Relaxed point defects in Fe7InN2 (Fm-3m)

Each is one defect in a periodic cell, named by the atoms that it adds and removes. Nearby atoms may have rearranged, and its site needn't be the most stable one. Unless it was free, the lattice is the bulk crystal's, which may come from another functional.

One interstitial P atom (Fe56In8N16P, net moment 138.8 μB), relaxed in r2SCAN with the lattice free:
81
Lattice="7.6876 0.0001 -7.6875 -7.7662 -7.7662 -0.0787 0 7.6876 -7.6875" pbc="T T T"
Fe 4.518 4.515 -14.706
N 1.86 1.857 -13.559
Fe -0.107 -1.968 -13.502
Fe -1.965 -0.11 -13.502
Fe -0.062 1.869 -13.501
N 5.691 5.688 -13.533
Fe -1.965 -1.968 -11.644
In -0.044 -0.047 -11.581
Fe -1.964 1.869 -11.599
Fe 1.886 1.883 -11.619
In 3.821 3.818 -11.598
N -2.001 -2.004 -9.703
Fe -0.062 -1.967 -9.665
N 1.86 -2.025 -9.677
Fe -1.964 -0.065 -9.665
Fe 1.886 -0.085 -9.651
N -2.023 1.857 -9.677
Fe -0.083 1.883 -9.651
N 1.855 1.852 -9.682
Fe 3.775 1.884 -9.65
Fe 1.886 3.773 -9.65
Fe 5.742 3.834 -9.654
Fe 3.836 5.739 -9.654
N 5.702 1.902 -9.632
N 1.905 5.699 -9.632
In -0.082 -3.956 -7.802
Fe -2.015 -2.018 -7.779
In -3.953 -0.085 -7.802
Fe -0.067 -0.069 -7.776
Fe 1.886 1.884 -7.761
Fe 1.909 -2.016 -7.721
In 3.82 -0.064 -7.716
Fe -2.014 1.906 -7.721
Fe 5.742 1.88 -7.701
In -0.062 3.818 -7.716
Fe 3.816 3.813 -7.721
Fe 1.883 5.739 -7.701
N -2.001 -5.857 -5.85
Fe -2.015 -3.933 -5.865
Fe 1.909 -3.874 -5.863
N -5.854 -2.004 -5.85
Fe -3.93 -2.018 -5.865
N -2.008 -2.011 -5.858
Fe -0.075 -2.019 -5.865
Fe -2.016 -0.077 -5.865
Fe 1.806 -0.03 -5.855
Fe -0.027 1.804 -5.855
Fe -3.872 1.906 -5.863
N 1.816 -1.943 -5.79
Fe -5.816 -0.065 -5.813
N -1.94 1.813 -5.79
N 1.905 1.902 -5.835
Fe 3.836 1.88 -5.795
Fe 1.883 3.834 -5.795
Fe 3.733 -1.585 -5.432
Fe -1.583 3.73 -5.432
In -3.953 -3.956 -3.932
Fe -0.067 -3.93 -3.916
Fe -5.816 -1.967 -3.911
Fe -2.016 -2.019 -3.924
Fe 1.806 -2.008 -3.876
Fe -3.927 -0.069 -3.916
In -0.063 -0.066 -3.913
Fe -2.006 1.804 -3.876
Fe 1.87 1.867 -3.913
Fe -3.954 -7.651 -3.81
Fe -7.648 -3.957 -3.81
N -5.925 -5.928 -2.087
Fe -3.963 -5.913 -2.072
Fe -5.91 -3.966 -2.072
Fe -0.027 -2.008 -2.043
N -1.94 -1.943 -2.034
Fe 1.87 -0.067 -1.98
Fe -2.006 -0.03 -2.043
Fe -0.064 1.867 -1.98
Fe -2.014 -3.874 -1.94
Fe -3.872 -2.016 -1.94
P -4.354 -4.357 -0.516
Fe -7.648 -7.651 -0.116
Fe -5.91 -5.913 -0.125
Fe -1.583 -1.585 -0.116
